Relaxed surfaces of BaCu3Si2 (Cmcm)

Miller indices refer to the conventional cell with roughly a = 10.4 Å, b = 8.2 Å, c = 5.1 Å. A slab's termination, or an adsorbate's site, needn't be the most stable one. Unless it was free, the lattice is the bulk crystal's, which may come from another functional.

A (110) slab (8 Ba, 24 Cu and 16 Si atoms), relaxed in r2SCAN with the first 25 atoms held:
48
Lattice="6.5734 0 0 0 10.0088 0 0 0 28.24" pbc="T T F"
Si 5.239 8.758 6.882
Si 6.027 0.98 7.261
Si 6.027 6.526 7.261
Ba 1.951 8.758 7.347
Ba 1.371 3.753 7.571
Cu 4.8 2.463 8.817
Cu 4.8 5.044 8.817
Cu 4.685 0.028 8.903
Cu 4.685 7.479 8.903
Cu 0.414 1.162 9.416
Cu 0.414 6.345 9.416
Si 2.762 1.316 9.526
Si 2.762 6.191 9.526
Si 3.62 3.753 10.485
Si 3.62 8.758 10.485
Cu 6.055 3.753 10.604
Cu 6.055 8.758 10.604
Cu 1.686 0 11.291
Cu 1.686 2.502 11.291
Cu 1.686 5.004 11.291
Cu 1.686 7.507 11.291
Ba 4.934 1.251 12.172
Ba 4.934 6.256 12.172
Si 0.382 3.753 12.87
Si 0.382 8.758 12.87
Si 1.553 1.234 13.371
Si 1.553 6.273 13.371
Ba 3.549 3.753 14.116
Ba 3.555 8.758 14.131
Cu 0.241 2.509 14.928
Cu 0.241 4.998 14.928
Cu 0.203 0.008 14.967
Cu 0.203 7.499 14.967
Cu 2.375 1.239 15.678
Cu 2.375 6.268 15.678
Si 4.955 1.297 15.858
Si 4.955 6.21 15.858
Si 5.698 3.753 16.716
Cu 1.495 3.753 16.835
Cu 1.587 8.758 16.771
Si 5.763 8.758 16.818
Cu 3.712 7.561 17.294
Cu 3.712 9.955 17.294
Cu 3.733 2.485 17.451
Cu 3.733 5.021 17.451
Ba 0.488 1.262 18.618
Ba 0.488 6.244 18.618
Si 2.543 3.753 18.949

A (110) slab (8 Ba, 24 Cu and 16 Si atoms), relaxed in r2SCAN with the first 25 atoms held:
48
Lattice="6.5734 0 0 0 10.0088 0 0 0 28.24" pbc="T T F"
Si 2.555 3.753 6.796
Ba 0.507 1.255 7.132
Ba 0.507 6.251 7.132
Cu 3.747 2.485 8.296
Cu 3.747 5.021 8.296
Cu 3.72 7.562 8.445
Cu 3.72 9.953 8.445
Cu 1.512 3.753 8.908
Si 5.768 8.758 8.939
Si 5.707 3.753 9.013
Cu 1.601 8.758 8.972
Si 4.965 1.279 9.889
Si 4.965 6.227 9.889
Cu 2.406 1.244 10.076
Cu 2.406 6.263 10.076
Cu 0.245 0 10.78
Cu 0.245 2.502 10.78
Cu 0.245 5.004 10.78
Cu 0.245 7.507 10.78
Ba 3.57 3.753 11.66
Ba 3.57 8.758 11.66
Si 1.549 1.251 12.358
Si 1.549 6.256 12.358
Si 0.382 3.753 12.87
Si 0.382 8.758 12.87
Ba 4.951 1.281 13.614
Ba 4.951 6.226 13.614
Cu 1.714 0.007 14.429
Cu 1.714 7.5 14.429
Cu 1.694 2.511 14.462
Cu 1.694 4.995 14.462
Cu 6.12 8.758 15.129
Cu 6.097 3.753 15.23
Si 3.586 8.758 15.224
Si 3.553 3.753 15.484
Si 2.756 1.32 16.248
Si 2.756 6.187 16.248
Cu 0.42 1.147 16.342
Cu 0.42 6.359 16.342
Cu 4.691 0.018 16.809
Cu 4.691 7.489 16.809
Cu 4.813 2.454 17.014
Cu 4.813 5.053 17.014
Ba 1.325 3.753 18.245
Ba 1.938 8.758 18.383
Si 6.019 0.955 18.497
Si 6.019 6.552 18.497
Si 5.203 8.758 18.86

A (110) slab with H added as an adsorbate (8 Ba, 24 Cu, 1 H and 16 Si atoms), relaxed in r2SCAN with the first 25 atoms held:
49
Lattice="6.5734 0 0 0 10.0088 0 0 0 28.24" pbc="T T F"
Si 2.555 3.753 6.796
Ba 0.507 1.255 7.132
Ba 0.507 6.251 7.132
Cu 3.747 2.485 8.296
Cu 3.747 5.021 8.296
Cu 3.72 7.562 8.445
Cu 3.72 9.953 8.445
Cu 1.512 3.753 8.908
Si 5.768 8.758 8.939
Si 5.707 3.753 9.013
Cu 1.601 8.758 8.972
Si 4.965 1.279 9.889
Si 4.965 6.227 9.889
Cu 2.406 1.244 10.076
Cu 2.406 6.263 10.076
Cu 0.245 0 10.78
Cu 0.245 2.502 10.78
Cu 0.245 5.004 10.78
Cu 0.245 7.507 10.78
Ba 3.57 3.753 11.66
Ba 3.57 8.758 11.66
Si 1.549 1.251 12.358
Si 1.549 6.256 12.358
Si 0.382 3.753 12.87
Si 0.382 8.758 12.87
Ba 4.961 1.27 13.624
Ba 4.961 6.237 13.624
Cu 1.715 0.006 14.424
Cu 1.715 7.501 14.424
Cu 1.674 2.508 14.466
Cu 1.674 4.999 14.466
Cu 6.098 3.753 15.216
Si 3.596 8.758 15.205
Cu 6.148 8.758 15.172
Si 3.553 3.753 15.447
Si 2.753 1.322 16.22
Si 2.753 6.185 16.22
Cu 0.426 1.117 16.358
Cu 0.426 6.39 16.358
Cu 4.654 0.013 16.842
Cu 4.654 7.494 16.842
Cu 4.798 2.462 16.991
Cu 4.798 5.044 16.991
Ba 1.332 3.753 18.21
Ba 1.888 8.758 18.335
Si 6.005 0.998 18.488
Si 6.005 6.509 18.488
Si 5.226 8.758 18.806
H 4.194 8.758 19.925

A (110) slab with H added as an adsorbate (8 Ba, 24 Cu, 1 H and 16 Si atoms), relaxed in r2SCAN with the first 25 atoms held:
49
Lattice="6.5734 0 0 0 10.0088 0 0 0 28.24" pbc="T T F"
Si 5.239 8.758 6.882
Si 6.027 0.98 7.261
Si 6.027 6.526 7.261
Ba 1.951 8.758 7.347
Ba 1.371 3.753 7.571
Cu 4.8 2.463 8.817
Cu 4.8 5.044 8.817
Cu 4.685 0.028 8.903
Cu 4.685 7.479 8.903
Cu 0.414 1.162 9.416
Cu 0.414 6.345 9.416
Si 2.762 1.316 9.526
Si 2.762 6.191 9.526
Si 3.62 3.753 10.485
Si 3.62 8.758 10.485
Cu 6.055 3.753 10.604
Cu 6.055 8.758 10.604
Cu 1.686 0 11.291
Cu 1.686 2.502 11.291
Cu 1.686 5.004 11.291
Cu 1.686 7.507 11.291
Ba 4.934 1.251 12.172
Ba 4.934 6.256 12.172
Si 0.382 3.753 12.87
Si 0.382 8.758 12.87
Si 1.551 1.236 13.372
Si 1.551 6.271 13.372
Ba 3.556 3.754 14.097
Ba 3.582 8.758 14.081
Cu 0.234 2.508 14.932
Cu 0.235 4.999 14.931
Cu 0.219 0.01 14.978
Cu 0.219 7.498 14.979
Cu 2.4 1.227 15.653
Cu 2.4 6.28 15.653
Si 4.935 1.275 15.855
Si 4.935 6.23 15.855
Si 5.696 3.756 16.721
Cu 1.503 3.754 16.814
Cu 1.566 8.759 16.766
Si 5.749 8.76 16.798
Cu 3.72 7.55 17.346
Cu 3.718 9.967 17.348
Cu 3.728 2.488 17.45
Cu 3.727 5.02 17.451
H 2.648 8.758 18.082
Ba 0.483 1.278 18.605
Ba 0.485 6.233 18.605
Si 2.531 3.754 18.946

A (110) slab with H added as an adsorbate (8 Ba, 24 Cu, 1 H and 16 Si atoms), relaxed in r2SCAN with the first 25 atoms held:
49
Lattice="6.5734 0 0 0 10.0088 0 0 0 28.24" pbc="T T F"
Si 2.555 3.753 6.796
Ba 0.507 1.255 7.132
Ba 0.507 6.251 7.132
Cu 3.747 2.485 8.296
Cu 3.747 5.021 8.296
Cu 3.72 7.562 8.445
Cu 3.72 9.953 8.445
Cu 1.512 3.753 8.908
Si 5.768 8.758 8.939
Si 5.707 3.753 9.013
Cu 1.601 8.758 8.972
Si 4.965 1.279 9.889
Si 4.965 6.227 9.889
Cu 2.406 1.244 10.076
Cu 2.406 6.263 10.076
Cu 0.245 0 10.78
Cu 0.245 2.502 10.78
Cu 0.245 5.004 10.78
Cu 0.245 7.507 10.78
Ba 3.57 3.753 11.66
Ba 3.57 8.758 11.66
Si 1.549 1.251 12.358
Si 1.549 6.256 12.358
Si 0.382 3.753 12.87
Si 0.382 8.758 12.87
Ba 4.947 1.27 13.594
Ba 4.95 6.234 13.592
Cu 1.717 0.006 14.429
Cu 1.698 2.51 14.441
Cu 1.692 5.003 14.479
Cu 1.679 7.499 14.464
Cu 6.109 8.734 15.119
Cu 6.116 3.752 15.208
Si 3.586 8.744 15.23
Si 3.545 3.735 15.439
Si 2.772 1.325 16.224
Si 2.761 6.253 16.241
Cu 0.426 1.188 16.322
Cu 0.405 6.308 16.414
Cu 4.714 0.016 16.808
Cu 4.812 5.086 16.867
Cu 4.682 7.524 16.865
Cu 4.816 2.466 16.973
Ba 1.364 3.757 18.208
Ba 1.919 8.829 18.372
Si 6.018 1.023 18.485
Si 6.064 6.707 18.547
Si 5.135 8.876 18.949
H 5.456 5.761 19.573

A (110) slab with O added as an adsorbate (8 Ba, 24 Cu, 1 O and 16 Si atoms), relaxed in r2SCAN with the first 25 atoms held:
49
Lattice="6.5734 0 0 0 10.0088 0 0 0 28.24" pbc="T T F"
Si 5.239 8.758 6.882
Si 6.027 0.98 7.261
Si 6.027 6.526 7.261
Ba 1.951 8.758 7.347
Ba 1.371 3.753 7.571
Cu 4.8 2.463 8.817
Cu 4.8 5.044 8.817
Cu 4.685 0.028 8.903
Cu 4.685 7.479 8.903
Cu 0.414 1.162 9.416
Cu 0.414 6.345 9.416
Si 2.762 1.316 9.526
Si 2.762 6.191 9.526
Si 3.62 3.753 10.485
Si 3.62 8.758 10.485
Cu 6.055 3.753 10.604
Cu 6.055 8.758 10.604
Cu 1.686 0 11.291
Cu 1.686 2.502 11.291
Cu 1.686 5.004 11.291
Cu 1.686 7.507 11.291
Ba 4.934 1.251 12.172
Ba 4.934 6.256 12.172
Si 0.382 3.753 12.87
Si 0.382 8.758 12.87
Si 1.547 1.241 13.378
Si 1.547 6.266 13.378
Ba 3.576 3.753 14.123
Ba 3.557 8.758 14.159
Cu 0.203 2.498 14.915
Cu 0.203 5.009 14.915
Cu 0.215 7.511 14.977
Cu 0.215 10.004 14.977
Cu 2.358 1.26 15.68
Cu 2.358 6.247 15.68
Si 4.975 1.257 15.872
Si 4.975 6.25 15.872
Cu 1.609 3.753 16.687
Si 5.722 3.753 16.709
Cu 1.554 8.758 16.843
Si 5.767 8.758 16.872
Cu 3.694 7.565 17.304
Cu 3.694 9.951 17.304
Cu 3.706 2.449 17.417
Cu 3.706 5.058 17.417
Ba 0.456 1.486 18.72
Ba 0.456 6.021 18.72
Si 2.803 3.753 18.991
O 1.383 3.753 19.781

A (110) slab with O added as an adsorbate (8 Ba, 24 Cu, 1 O and 16 Si atoms), relaxed in r2SCAN with the first 25 atoms held:
49
Lattice="6.5734 0 0 0 10.0088 0 0 0 28.24" pbc="T T F"
Si 5.239 8.758 6.882
Si 6.027 0.98 7.261
Si 6.027 6.526 7.261
Ba 1.951 8.758 7.347
Ba 1.371 3.753 7.571
Cu 4.8 2.463 8.817
Cu 4.8 5.044 8.817
Cu 4.685 0.028 8.903
Cu 4.685 7.479 8.903
Cu 0.414 1.162 9.416
Cu 0.414 6.345 9.416
Si 2.762 1.316 9.526
Si 2.762 6.191 9.526
Si 3.62 3.753 10.485
Si 3.62 8.758 10.485
Cu 6.055 3.753 10.604
Cu 6.055 8.758 10.604
Cu 1.686 0 11.291
Cu 1.686 2.502 11.291
Cu 1.686 5.004 11.291
Cu 1.686 7.507 11.291
Ba 4.934 1.251 12.172
Ba 4.934 6.256 12.172
Si 0.382 3.753 12.87
Si 0.382 8.758 12.87
Si 1.548 1.239 13.369
Si 1.548 6.268 13.369
Ba 3.546 3.753 14.126
Ba 3.54 8.758 14.162
Cu 0.24 2.509 14.925
Cu 0.24 4.997 14.925
Cu 0.207 0.001 14.999
Cu 0.207 7.505 14.999
Cu 2.343 1.26 15.689
Cu 2.343 6.246 15.689
Si 4.971 1.338 15.882
Si 4.971 6.168 15.882
Si 5.693 3.753 16.725
Cu 1.665 8.758 16.656
Cu 1.488 3.753 16.848
Si 5.684 8.758 16.786
Cu 3.681 7.534 17.26
Cu 3.681 9.981 17.26
Cu 3.711 2.486 17.472
Cu 3.711 5.02 17.472
O 6.541 8.758 18.213
Ba 0.467 1.225 18.688
Ba 0.467 6.281 18.688
Si 2.53 3.753 18.974
